Relaxed structures from a DFT study of the I2 stacking fault on (0001) in a random wurtzite Ga0.833In0.167N alloy

They can include metastable forms and reference structures, such as a clean host or a free molecule. Learned potentials proposed many of the starting structures, and made any amorphous part.

The alloy (Ga60In12N72), relaxed in r2SCAN:
144
Lattice="9.7301 -5.6177 0 0 11.2354 0 1.6217 -0.9363 15.8305" pbc="T T T"
Ga 8.119 -4.678 0.307
In 6.51 -1.858 0.313
Ga 9.756 -1.851 0.343
Ga 1.578 1.004 0.308
Ga 4.842 0.999 0.322
Ga 3.237 3.731 0.322
Ga 6.457 3.711 0.29
Ga 9.708 3.736 0.3
In 3.206 9.368 0.339
Ga 8.123 0.966 0.379
Ga 1.636 6.489 0.387
Ga 4.885 6.453 0.361
N 9.761 3.596 2.222
N 6.334 3.651 2.25
N 8.101 -4.5 2.255
N 9.717 -1.815 2.323
N 4.808 0.921 2.291
N 8.092 0.941 2.348
N 1.583 1.08 2.263
N 3.207 3.738 2.289
N 1.679 6.505 2.34
N 4.912 6.512 2.342
N 6.5 -1.805 2.443
N 3.395 -1.96 2.451
Ga 6.427 1.828 2.931
Ga 9.784 1.798 2.929
Ga 3.219 1.893 2.942
Ga 4.803 4.638 2.936
In 8.078 4.696 2.876
Ga 6.476 -3.672 2.963
Ga 9.709 -3.66 2.968
In 1.64 -0.917 3.032
Ga 4.894 -0.902 3.032
Ga 8.12 -0.903 3.015
Ga 1.621 4.659 2.972
Ga 3.295 7.426 3.008
N 6.479 -3.558 4.91
N 3.172 1.831 4.915
N 6.358 1.81 4.887
N 9.917 1.775 4.883
N 1.606 4.628 4.941
N 4.727 4.587 4.895
N 9.711 -3.727 4.958
N 4.848 -0.881 4.986
N 8.122 -0.891 4.988
N 8.246 4.75 4.979
N 3.289 7.458 4.986
N 1.643 10.285 5.155
Ga 4.775 2.746 5.547
Ga 8.111 -2.758 5.615
Ga 4.849 -2.734 5.586
Ga 6.472 0 5.619
Ga 9.77 -0.028 5.6
In 8.16 2.735 5.58
Ga 1.602 2.785 5.598
Ga 3.185 5.581 5.586
In 6.443 5.666 5.572
Ga 9.774 -5.577 5.675
Ga 3.25 0.015 5.658
Ga 1.685 8.39 5.653
N 4.853 -2.633 7.536
N 4.746 2.728 7.498
N 3.12 5.548 7.543
N 9.75 -5.628 7.629
N 8.096 -2.788 7.603
N 3.239 0.019 7.617
N 9.733 -0.006 7.568
N 6.497 0.053 7.592
N 1.588 2.771 7.585
N 1.659 8.403 7.627
N 8.267 2.715 7.694
N 6.587 5.69 7.672
Ga 9.728 -1.856 8.185
Ga 3.233 -1.826 8.248
Ga 6.475 -1.805 8.22
Ga 1.622 0.911 8.244
Ga 4.843 0.926 8.249
Ga 3.21 3.708 8.185
Ga 8.172 -4.666 8.267
Ga 8.141 0.891 8.276
In 6.487 3.682 8.293
Ga 9.789 3.735 8.285
Ga 1.587 6.539 8.257
In 4.814 6.621 8.304
N 9.734 -1.739 10.111
N 3.411 3.807 10.127
N 6.351 -1.77 10.177
N 1.622 0.795 10.192
N 8.089 0.942 10.238
N 4.841 0.97 10.224
N 8.147 6.421 10.213
N 1.636 6.563 10.245
N 3.231 9.368 10.217
N 9.739 3.704 10.251
N 6.515 3.699 10.413
N 4.903 6.592 10.449
In 8.074 -2.797 10.9
Ga 4.828 -2.734 10.91
Ga 3.253 -0.011 10.874
Ga 9.706 0.034 10.851
Ga 6.453 0.056 10.869
In 1.67 2.816 10.869
Ga 4.886 2.807 10.93
Ga 8.145 2.78 10.931
Ga 9.752 5.546 10.897
Ga 3.26 5.6 10.862
Ga 6.542 5.568 10.919
Ga 1.634 8.444 10.866
N 9.577 -0.09 12.797
N 3.236 0.069 12.848
N 6.461 0.051 12.836
N 3.225 5.434 12.78
N 6.655 5.513 12.849
N 1.624 8.563 12.821
N 9.761 -5.616 12.873
N 4.842 -2.638 12.864
N 4.869 2.795 12.894
N 8.153 2.771 12.903
N 8.089 -2.831 13.049
N 1.608 2.797 12.996
Ga 3.208 -1.767 13.502
Ga 6.475 -1.783 13.506
Ga 1.615 0.938 13.541
Ga 4.855 0.946 13.52
Ga 8.077 0.913 13.52
Ga 6.52 3.691 13.518
Ga 9.727 3.768 13.535
In 1.581 6.538 13.508
In 4.905 6.533 13.467
Ga 8.151 6.5 13.545
Ga 9.73 -1.874 13.562
Ga 3.252 3.681 13.572
N 6.468 -1.705 15.42
N 3.095 -1.768 15.46
N 9.875 -1.768 15.496
N 8.123 0.923 15.499
N 1.59 0.974 15.503
N 4.839 0.952 15.491
N 3.262 3.72 15.53
N 6.476 3.685 15.491
N 9.707 3.731 15.527
N 8.093 6.404 15.487
N 4.882 6.39 15.595
N 1.657 6.541 15.635

The alloy (Ga60In12N72), relaxed in r2SCAN:
144
Lattice="9.7301 -5.6177 0 0 11.2354 0 -1.6217 -0.9363 15.8339" pbc="T T T"
Ga 8.11 -4.698 0.318
In 6.508 -1.871 0.337
In 3.208 -1.849 0.303
Ga 1.577 1.011 0.29
Ga 4.859 1.003 0.335
Ga 3.246 3.74 0.328
Ga 6.474 3.71 0.281
Ga 9.694 3.742 0.318
Ga 0.021 3.759 0.325
Ga 4.882 6.466 0.344
Ga 8.134 0.955 0.363
Ga 1.624 6.501 0.399
N 1.588 1.102 2.234
N 6.364 3.637 2.226
N 0.007 9.226 2.248
N 8.086 -4.545 2.27
N 4.847 0.933 2.32
N 8.12 0.903 2.319
N -0.02 3.781 2.294
N 3.231 3.764 2.309
N 4.893 6.543 2.313
N 3.392 -1.906 2.407
N 1.655 6.528 2.365
N 6.493 -1.85 2.476
Ga 6.504 1.82 2.926
Ga -0.035 1.939 2.94
Ga 3.226 1.902 2.922
Ga 1.6 4.657 2.944
Ga 4.864 4.673 2.894
Ga 6.464 -3.723 3.008
In 1.636 -0.886 3.002
Ga 4.9 -0.903 3.049
Ga 8.121 -0.937 3.002
In 8.058 4.674 2.984
Ga 0.018 7.431 2.971
Ga 3.282 7.489 2.961
N 5.013 4.738 4.823
N -0.077 1.835 4.916
N 3.112 1.809 4.882
N 6.668 1.778 4.877
N 1.49 4.588 4.9
N 3.241 7.671 4.912
N 6.464 -3.739 4.986
N 8.103 -0.975 4.964
N 4.868 -0.88 5.016
N 0.043 7.473 4.96
N 1.592 -0.888 5.12
N 8.128 4.66 5.118
Ga 1.529 2.746 5.547
In 3.233 5.645 5.535
Ga 4.864 -2.757 5.625
Ga 8.085 -2.827 5.606
Ga 6.527 -0.02 5.61
In 4.913 2.754 5.554
Ga 8.17 2.773 5.643
Ga -0.045 5.593 5.587
Ga 6.519 5.638 5.639
Ga 1.611 8.478 5.615
Ga -0.02 0.021 5.68
Ga 3.229 0.013 5.657
N 1.5 2.724 7.499
N -0.114 5.551 7.544
N 4.852 -2.787 7.612
N 8.072 -2.846 7.591
N -0.021 0.018 7.634
N 6.493 -0.001 7.576
N 3.254 0.06 7.62
N 8.148 2.785 7.619
N 6.499 5.594 7.6
N 3.359 5.674 7.639
N 1.613 8.583 7.562
N 5.024 2.719 7.672
Ga 8.093 -4.709 8.244
Ga 6.484 -1.853 8.19
Ga 3.23 -1.805 8.232
Ga -0.035 3.708 8.186
Ga 1.59 0.926 8.258
Ga 4.901 0.899 8.279
Ga 8.081 0.922 8.256
In 3.243 3.674 8.29
Ga 6.546 3.731 8.276
In 1.591 6.6 8.308
Ga 4.93 6.564 8.256
Ga -0.01 9.404 8.253
N 6.489 -1.738 10.115
N 0.165 3.807 10.128
N 8.099 -4.823 10.191
N 3.105 -1.769 10.186
N 4.847 0.946 10.24
N 8.123 0.946 10.244
N 1.591 0.971 10.231
N 6.493 3.702 10.243
N 4.9 6.416 10.204
N -0.014 9.368 10.221
N 3.269 3.698 10.41
N 1.662 6.589 10.453
In 4.829 -2.802 10.896
In 8.155 -2.802 10.872
Ga 0.003 -0.011 10.876
Ga 6.463 0.035 10.853
Ga 3.208 0.058 10.871
Ga 1.639 2.808 10.934
Ga 4.901 2.781 10.933
Ga 8.118 2.826 10.863
Ga 6.503 5.543 10.894
Ga 0.016 5.599 10.863
Ga 3.299 5.566 10.924
Ga 1.584 8.5 10.914
N 6.336 -0.09 12.798
N 3.218 0.053 12.837
N 8.109 2.946 12.815
N -0.021 5.434 12.781
N -0.008 0.071 12.852
N 1.626 2.797 12.9
N 4.909 2.771 12.903
N 3.411 5.513 12.853
N 6.514 5.618 12.867
N 1.599 8.6 12.871
N 4.844 -2.834 13.043
N 8.095 -2.822 13.001
Ga 8.096 -4.682 13.541
Ga 3.239 -1.78 13.507
Ga 1.615 0.948 13.525
Ga 4.835 0.913 13.52
In 8.068 0.925 13.511
Ga 3.278 3.691 13.522
Ga 6.484 3.768 13.532
In 1.658 6.532 13.466
Ga 4.91 6.502 13.546
Ga -0.042 9.469 13.501
Ga 6.481 -1.877 13.561
Ga 0.009 3.683 13.579
N 3.244 -1.697 15.423
N 8.065 -4.651 15.501
N 6.623 -1.779 15.491
N 4.889 0.921 15.496
N 1.606 0.956 15.501
N 0.019 3.726 15.542
N 3.24 3.689 15.496
N 6.466 3.73 15.515
N 4.854 6.404 15.484
N -0.161 9.471 15.459
N 1.627 6.396 15.597
N -1.587 6.551 15.637

The alloy (Ga60In12N72), relaxed in r2SCAN:
144
Lattice="9.7301 -5.6177 0 0 11.2354 0 0 1.8726 15.8291" pbc="T T T"
In 6.51 -1.861 0.311
Ga 1.588 1.007 0.311
Ga 4.852 1.016 0.327
Ga 3.235 3.741 0.321
Ga 6.462 3.717 0.297
Ga 9.706 3.735 0.306
Ga 0.022 3.763 0.34
Ga 8.13 6.539 0.302
In 3.208 9.372 0.339
Ga 8.114 0.966 0.38
Ga 1.61 6.493 0.387
Ga 4.879 6.453 0.357
N 8.132 6.693 2.242
N 0.039 9.21 2.227
N 9.706 -1.83 2.319
N 8.073 0.93 2.347
N 4.834 0.96 2.296
N 1.613 1.086 2.267
N 6.341 3.665 2.258
N 3.202 3.762 2.286
N 1.623 6.51 2.341
N 4.899 6.519 2.335
N 6.497 -1.827 2.445
N 3.405 9.281 2.456
Ga 3.241 1.925 2.947
Ga 4.805 4.651 2.936
In 8.094 4.672 2.925
Ga 6.506 7.524 2.924
Ga 9.726 -3.677 2.961
Ga 4.907 -0.868 3.001
Ga 8.111 -0.916 3.015
Ga 9.729 1.805 2.963
Ga 6.452 1.856 2.975
Ga 1.598 4.663 2.965
Ga 3.251 7.415 2.97
In 1.65 10.323 3.03
N 6.626 7.541 4.848
N 4.872 -0.718 4.94
N 9.716 1.826 4.941
N 0.021 1.85 4.948
N 3.22 1.908 4.921
N 1.555 4.637 4.929
N 4.734 4.613 4.892
N 3.111 7.391 4.927
N 8.105 -0.916 4.989
N 6.492 1.914 4.958
N 8.291 4.591 5.037
N 1.667 10.292 5.158
In 4.849 8.478 5.529
Ga 8.16 -2.795 5.594
Ga 9.721 -0.021 5.612
Ga 3.252 0.094 5.632
Ga 6.508 0.058 5.631
Ga 1.612 2.801 5.592
Ga 4.84 2.798 5.595
Ga 8.141 2.766 5.623
Ga 3.152 5.549 5.563
In 6.505 5.573 5.605
Ga 1.566 8.383 5.62
Ga 0.053 11.243 5.694
N 3.12 5.529 7.51
N 8.132 -2.841 7.568
N 6.486 0.022 7.614
N 9.701 -0.041 7.595
N 3.249 0.188 7.57
N 1.608 2.808 7.567
N 8.107 2.791 7.588
N 4.871 2.854 7.575
N 1.496 8.347 7.571
N 4.977 8.494 7.637
N 6.63 5.533 7.713
N 0.033 11.239 7.656
Ga 6.562 -1.866 8.242
Ga 9.728 -1.912 8.215
Ga 8.114 0.947 8.204
Ga 4.869 1.007 8.237
Ga 3.211 3.72 8.23
Ga 1.587 6.509 8.203
Ga 1.618 0.986 8.26
Ga 6.511 3.701 8.273
Ga 9.692 3.736 8.259
In 4.849 6.498 8.301
Ga 8.157 6.549 8.294
In 3.205 9.426 8.293
N 8.115 1.066 10.126
N 1.787 6.612 10.139
N 6.529 -2.012 10.195
N 9.728 -2.023 10.17
N 1.613 0.944 10.224
N 4.736 1.04 10.189
N 3.215 3.773 10.213
N 6.463 3.75 10.235
N 0.012 9.375 10.247
N 8.113 6.515 10.256
N 4.888 6.511 10.417
N 3.285 9.401 10.442
Ga 8.13 -2.881 10.895
In 6.454 0.002 10.903
Ga 3.21 0.073 10.912
Ga 1.629 2.797 10.873
Ga 8.081 2.843 10.851
Ga 4.829 2.866 10.872
In 0.049 5.612 10.868
Ga 3.262 5.611 10.93
Ga 6.519 5.589 10.928
Ga 1.639 8.41 10.86
Ga 4.921 8.379 10.919
Ga 0.012 11.255 10.864
N 7.952 2.719 12.796
N 1.614 2.879 12.846
N 4.837 2.863 12.838
N 1.602 8.246 12.779
N 0.003 11.374 12.819
N 8.14 -2.806 12.87
N 3.222 0.17 12.868
N 3.247 5.604 12.894
N 6.53 5.581 12.899
N 5.033 8.326 12.85
N 9.715 -0.014 12.995
N 6.465 -0.024 13.053
Ga 6.531 -1.927 13.549
Ga 9.725 -1.871 13.542
Ga 1.586 1.043 13.502
Ga 4.854 1.029 13.51
Ga 6.455 3.726 13.519
In 9.686 3.732 13.504
Ga 3.233 3.757 13.522
Ga 4.899 6.501 13.516
Ga 8.105 6.575 13.529
In 3.281 9.342 13.472
Ga 8.108 0.936 13.56
Ga 1.628 6.491 13.569
N 4.849 1.114 15.428
N 9.704 -1.838 15.501
N 1.474 1.043 15.462
N 8.251 1.041 15.494
N 6.504 3.741 15.496
N 3.221 3.768 15.492
N 1.634 6.532 15.527
N 4.856 6.496 15.489
N 8.088 6.533 15.517
N 6.477 9.207 15.491
N 3.248 9.198 15.603
N 0.021 9.354 15.629

The alloy (Ga60In12N72), relaxed in r2SCAN:
144
Lattice="9.7301 -5.6177 0 0 11.2354 0 -1.6217 0.9363 15.8325" pbc="T T T"
Ga 8.127 -4.688 0.302
In 6.513 -1.864 0.314
Ga 1.584 1.006 0.302
Ga 4.848 0.997 0.323
Ga 3.235 3.732 0.317
Ga 6.462 3.709 0.295
Ga 0.028 3.765 0.331
Ga -0.031 9.36 0.299
In 3.204 9.379 0.317
Ga 8.122 0.962 0.364
Ga 1.616 6.496 0.392
Ga 4.884 6.457 0.369
N 8.133 -4.522 2.244
N 0.015 9.233 2.222
N 4.826 0.907 2.297
N 8.09 0.92 2.322
N 1.605 1.08 2.255
N 6.342 3.637 2.256
N 3.204 3.738 2.28
N -0.002 3.796 2.306
N 3.392 -1.939 2.422
N 6.516 -1.834 2.447
N 1.631 6.526 2.354
N 4.907 6.523 2.357
Ga 6.449 1.804 2.938
Ga 3.24 1.889 2.941
Ga 4.803 4.631 2.919
In 8.067 4.695 2.924
Ga -0.011 7.449 2.95
Ga 6.523 -3.702 2.966
In 1.639 -0.914 3.028
Ga 4.91 -0.929 3.028
Ga 8.137 -0.918 3.003
Ga 0.007 1.956 2.957
Ga 1.619 4.667 2.964
Ga 3.257 7.457 2.972
N 6.649 -3.667 4.911
N 6.478 1.699 4.891
N 3.227 1.814 4.913
N 0.047 1.898 4.94
N 4.725 4.58 4.853
N 1.605 4.666 4.93
N -0.041 7.521 4.925
N 3.111 7.567 4.923
N 4.887 -0.958 4.984
N 8.161 -0.926 4.969
N 8.214 4.766 5.037
N 1.626 -0.927 5.156
Ga 1.565 6.551 5.523
Ga 8.182 -4.63 5.627
Ga 3.271 -1.853 5.633
Ga 6.543 -1.838 5.597
Ga 4.84 0.899 5.589
Ga 8.124 0.922 5.586
Ga 1.616 0.951 5.641
Ga 0.015 3.745 5.603
Ga 3.178 3.667 5.56
In 6.48 3.69 5.644
In 4.883 6.577 5.557
Ga 0.001 9.362 5.662
N 3.222 3.567 7.52
N 1.518 6.499 7.452
N 8.116 -4.667 7.592
N 3.402 -1.803 7.59
N 6.543 -1.841 7.579
N 1.592 0.932 7.602
N 4.863 0.946 7.558
N 8.103 0.966 7.564
N -0.007 3.726 7.58
N -0.14 9.423 7.609
N 5.008 6.612 7.675
N 6.449 3.74 7.775
Ga 8.115 -2.823 8.222
Ga -0.027 0.025 8.247
Ga 3.242 0.05 8.218
Ga 6.487 0.035 8.166
Ga 1.586 2.78 8.247
Ga -0.024 5.602 8.175
In 3.251 5.564 8.249
Ga 4.961 -2.779 8.255
Ga 4.836 2.768 8.272
Ga 8.076 2.802 8.305
Ga 6.539 5.623 8.312
In 1.634 8.456 8.274
N 6.48 0.145 10.096
N 0.158 5.686 10.121
N 8.101 -2.943 10.176
N 3.106 0.105 10.175
N 1.583 2.842 10.222
N 4.816 2.825 10.234
N 4.902 8.302 10.204
N -0.018 11.239 10.219
N 8.126 2.814 10.281
N 6.494 5.579 10.271
N 3.269 5.58 10.38
N 1.676 8.455 10.429
Ga 6.445 1.916 10.847
Ga 1.584 -0.869 10.9
In 4.827 -0.92 10.9
In 8.148 -0.921 10.858
Ga -0.003 1.862 10.873
Ga 3.192 1.93 10.874
Ga 1.639 4.685 10.915
Ga 4.89 4.659 10.933
Ga 8.118 4.699 10.881
Ga 3.306 7.44 10.923
Ga 6.505 7.425 10.898
Ga 0.028 7.475 10.866
N 6.325 1.784 12.793
N -0.011 1.943 12.845
N 3.211 1.923 12.837
N 8.107 4.821 12.829
N -0.012 7.311 12.783
N 6.515 -3.739 12.873
N 1.597 -0.77 12.859
N 4.902 4.646 12.902
N 1.627 4.671 12.886
N 3.411 7.385 12.852
N 4.843 -0.96 13.047
N 8.093 -0.944 12.988
Ga 8.101 -2.803 13.537
Ga -0.038 0.107 13.499
Ga 3.231 0.089 13.502
Ga 1.608 2.822 13.516
Ga 4.827 2.788 13.52
In 8.065 2.792 13.5
Ga 3.274 5.565 13.525
Ga 6.478 5.642 13.532
In 1.664 8.404 13.478
Ga 4.907 8.374 13.549
Ga 6.483 -0.001 13.556
Ga 0.009 5.556 13.567
N 3.233 0.167 15.416
N 8.081 -2.772 15.497
N -0.154 0.108 15.455
N 6.631 0.1 15.488
N 1.601 2.825 15.488
N 4.879 2.797 15.497
N 0.018 5.6 15.527
N 3.234 5.56 15.5
N 6.459 5.602 15.519
N 4.853 8.272 15.491
N 1.632 8.261 15.61
N -1.594 8.422 15.628

The alloy (Ga60In12N72), relaxed in r2SCAN:
144
Lattice="9.7301 -5.6177 0 0 11.2354 0 0 -1.8726 15.832" pbc="T T T"
Ga 8.128 -4.687 0.303
In 3.203 -1.861 0.311
In 6.512 -1.865 0.313
Ga 1.584 1.007 0.301
Ga 4.847 0.996 0.325
Ga 3.233 3.734 0.32
Ga 6.464 3.708 0.301
Ga 9.699 3.74 0.3
Ga 0.027 3.767 0.331
Ga 8.122 0.962 0.366
Ga 1.614 6.499 0.389
Ga 4.883 6.459 0.367
N 8.136 -4.519 2.245
N 0.016 9.226 2.222
N 9.725 -1.818 2.306
N 4.823 0.901 2.299
N 8.088 0.918 2.324
N 1.606 1.085 2.253
N 6.347 3.637 2.266
N 3.201 3.744 2.286
N 1.626 6.533 2.348
N 3.384 -1.95 2.414
N 6.511 -1.839 2.447
N 4.904 6.528 2.354
Ga 6.446 1.796 2.939
Ga 3.241 1.892 2.942
Ga 4.806 4.641 2.913
In 8.08 4.7 2.924
Ga 6.521 -3.707 2.969
In 1.639 -0.912 3.016
Ga 4.897 -0.945 3.023
Ga 8.129 -0.92 3.004
Ga 9.716 1.827 2.959
Ga 0.01 1.961 2.959
Ga 1.611 4.684 2.961
Ga 3.25 7.45 2.981
N 4.737 4.596 4.845
N 6.651 -3.68 4.916
N 6.465 1.684 4.896
N 3.234 1.826 4.918
N 0.06 1.915 4.944
N 9.674 1.895 4.937
N 1.59 4.704 4.925
N 3.1 7.55 4.935
N 4.857 -0.994 4.975
N 8.143 -0.931 4.97
N 8.253 4.775 5.038
N 1.626 -0.917 5.136
Ga 3.169 3.702 5.52
Ga 8.202 -4.622 5.63
Ga 3.232 -1.874 5.644
Ga 6.522 -1.847 5.59
Ga 4.83 0.857 5.575
Ga 8.107 0.908 5.605
Ga 1.626 0.954 5.64
In 6.507 3.696 5.589
Ga 0.015 3.767 5.597
Ga 1.547 6.57 5.575
In 4.883 6.581 5.587
Ga 0.027 9.351 5.668
N 3.136 3.69 7.45
N 4.841 0.765 7.529
N 1.481 6.628 7.54
N 8.17 -4.643 7.606
N 3.232 -1.904 7.609
N 6.5 -1.864 7.561
N 1.612 0.927 7.608
N 8.075 0.942 7.589
N 9.729 3.731 7.621
N 0.001 3.772 7.568
N 6.612 3.8 7.7
N 5.023 6.631 7.72
Ga 8.117 -2.769 8.182
Ga 0.008 -0.029 8.23
Ga 3.211 -0.039 8.243
Ga 6.482 -0.024 8.221
Ga 9.686 0.011 8.237
Ga 1.596 2.798 8.191
Ga 1.602 8.442 8.246
Ga 4.883 -2.743 8.259
In 4.857 2.754 8.27
Ga 8.149 2.789 8.29
In 3.224 5.647 8.282
Ga 6.594 5.64 8.289
N 8.106 -2.664 10.108
N 1.779 2.881 10.132
N 9.727 -5.762 10.183
N 4.739 -2.689 10.207
N 3.21 0.034 10.221
N 6.455 0.03 10.198
N 6.533 5.486 10.232
N 0.012 5.634 10.231
N 1.611 8.424 10.217
N 8.114 2.754 10.253
N 4.886 2.772 10.395
N 3.289 5.648 10.436
Ga 8.072 -0.886 10.832
In 6.456 -3.732 10.91
Ga 1.628 -0.952 10.873
Ga 4.829 -0.863 10.872
In 0.041 1.88 10.861
Ga 3.258 1.877 10.922
Ga 6.513 1.85 10.931
Ga 4.924 4.633 10.93
Ga 8.134 4.6 10.901
Ga 1.636 4.673 10.859
Ga 0.012 7.505 10.868
Ga 3.213 7.561 10.906
N 7.947 -1.022 12.782
N 1.615 -0.867 12.845
N 4.84 -0.879 12.836
N 1.599 4.504 12.776
N 0 7.628 12.819
N 6.525 1.837 12.901
N 3.247 1.863 12.891
N 5.032 4.576 12.857
N 8.141 4.68 12.875
N 3.221 7.657 12.865
N 9.715 -3.756 12.99
N 6.468 -3.77 13.055
Ga 9.725 -5.615 13.537
Ga 4.856 -2.717 13.501
Ga 3.233 0.014 13.518
Ga 6.453 -0.019 13.522
In 9.682 -0.014 13.501
Ga 4.896 2.755 13.528
Ga 8.102 2.83 13.534
In 3.28 5.593 13.472
Ga 6.531 5.562 13.549
Ga 1.584 8.532 13.498
Ga 8.107 -2.807 13.554
Ga 1.628 2.749 13.567
N 4.854 -2.64 15.416
N 9.702 -5.58 15.497
N 8.252 -2.707 15.487
N 3.223 0.018 15.49
N 6.501 -0.012 15.499
N 4.858 2.75 15.504
N 1.639 2.792 15.527
N 8.082 2.792 15.521
N 6.476 5.462 15.492
N 1.466 8.535 15.455
N 3.252 5.449 15.603
N 0.025 5.613 15.625

The alloy (Ga60In12N72), relaxed in r2SCAN:
144
Lattice="9.7301 -5.6177 0 0 11.2354 0 1.6217 0.9363 15.8314" pbc="T T T"
In 6.509 -1.863 0.325
Ga 9.761 -1.85 0.329
Ga 1.586 1.009 0.298
Ga 4.845 0.996 0.327
Ga 3.232 3.733 0.316
Ga 6.465 3.708 0.297
Ga 9.695 3.74 0.303
Ga 8.127 6.546 0.31
In 3.205 9.38 0.31
Ga 8.125 0.963 0.364
Ga 1.614 6.497 0.389
Ga 4.884 6.459 0.368
N 1.614 1.091 2.249
N 9.739 3.609 2.226
N 9.737 -1.813 2.304
N 4.82 0.904 2.302
N 8.097 0.922 2.322
N 6.349 3.634 2.26
N 3.201 3.743 2.28
N 1.628 6.53 2.348
N 8.136 6.713 2.254
N 4.904 6.528 2.359
N 3.39 9.302 2.414
N 6.512 -1.831 2.46
Ga 9.747 -3.651 2.947
Ga 6.449 1.791 2.93
Ga 4.805 4.629 2.906
In 8.073 4.693 2.94
Ga 4.9 -0.932 3.045
Ga 8.143 -0.916 2.996
Ga 9.725 1.829 2.967
Ga 3.243 1.901 2.953
Ga 1.625 4.682 2.976
Ga 3.245 7.464 2.963
Ga 6.522 7.534 2.971
In 1.633 10.33 3.005
N 4.733 4.573 4.834
N 9.798 -3.695 4.92
N 6.472 1.663 4.876
N 3.234 1.843 4.935
N 3.088 7.584 4.906
N 6.647 7.563 4.923
N 4.862 -0.975 5.013
N 8.174 -0.928 4.954
N 9.697 1.895 4.952
N 1.619 4.699 4.95
N 8.222 4.759 5.063
N 1.6 10.335 5.12
In 4.853 6.575 5.514
Ga 9.763 -1.855 5.6
Ga 6.558 -1.83 5.586
Ga 4.832 0.889 5.602
Ga 8.121 0.91 5.586
Ga 1.623 0.964 5.633
Ga 3.189 3.704 5.59
In 6.478 3.656 5.601
Ga 1.583 6.573 5.587
Ga 8.216 6.621 5.599
Ga 3.207 9.387 5.634
Ga 9.75 3.738 5.683
N 8.261 6.633 7.543
N 6.641 -1.786 7.551
N 9.786 -1.841 7.577
N 4.83 0.921 7.573
N 8.117 0.944 7.557
N 1.622 0.955 7.592
N 3.23 3.718 7.575
N 9.704 3.729 7.647
N 4.782 6.497 7.614
N 1.622 6.572 7.564
N 3.12 9.431 7.589
N 6.47 3.556 7.714
Ga 8.196 -2.781 8.214
Ga 3.21 0.027 8.238
Ga 9.736 0.029 8.171
Ga 6.487 0.059 8.201
Ga 1.62 2.791 8.226
Ga 3.215 5.588 8.209
Ga 9.77 5.612 8.246
Ga 4.809 2.762 8.28
Ga 8.124 2.758 8.288
In 6.555 5.587 8.293
Ga 1.594 8.423 8.263
In 4.887 8.491 8.299
N 9.72 0.133 10.1
N 8.129 -2.949 10.17
N 3.218 0.003 10.211
N 6.345 0.104 10.163
N 1.604 2.666 10.178
N 4.81 2.828 10.248
N 8.087 2.816 10.247
N 9.72 5.567 10.221
N 3.384 5.669 10.152
N 1.635 8.431 10.25
N 6.52 5.579 10.416
N 4.915 8.463 10.449
Ga 9.735 -3.824 10.875
Ga 4.821 -0.86 10.904
In 8.062 -0.934 10.885
Ga 3.228 1.854 10.885
Ga 6.442 1.929 10.868
Ga 9.701 1.903 10.853
Ga 8.139 4.648 10.943
In 1.648 4.681 10.875
Ga 4.881 4.68 10.921
Ga 6.543 7.44 10.935
Ga 3.265 7.473 10.861
Ga 1.62 10.314 10.856
N 9.574 1.779 12.798
N 6.458 1.922 12.833
N 3.227 7.312 12.779
N 1.615 10.44 12.81
N 9.753 -3.743 12.857
N 4.838 -0.764 12.862
N 3.226 1.941 12.853
N 8.15 4.642 12.909
N 4.871 4.67 12.892
N 6.655 7.388 12.861
N 8.086 -0.964 13.036
N 1.603 4.668 13
Ga 3.199 0.105 13.498
Ga 6.477 0.089 13.499
Ga 1.607 2.81 13.54
Ga 4.853 2.82 13.514
Ga 8.073 2.783 13.522
Ga 6.519 5.563 13.527
Ga 9.722 5.643 13.531
In 1.578 8.415 13.498
In 4.903 8.407 13.473
Ga 8.152 -2.861 13.551
Ga 9.723 -0.005 13.561
Ga 3.252 5.557 13.565
N 6.479 0.168 15.413
N 3.085 0.107 15.455
N 9.87 0.098 15.492
N 1.591 2.845 15.5
N 4.846 2.825 15.485
N 8.121 2.795 15.5
N 3.261 5.601 15.523
N 6.48 5.56 15.504
N 9.703 5.604 15.518
N 8.099 8.274 15.494
N 4.874 8.261 15.607
N 1.649 8.423 15.623
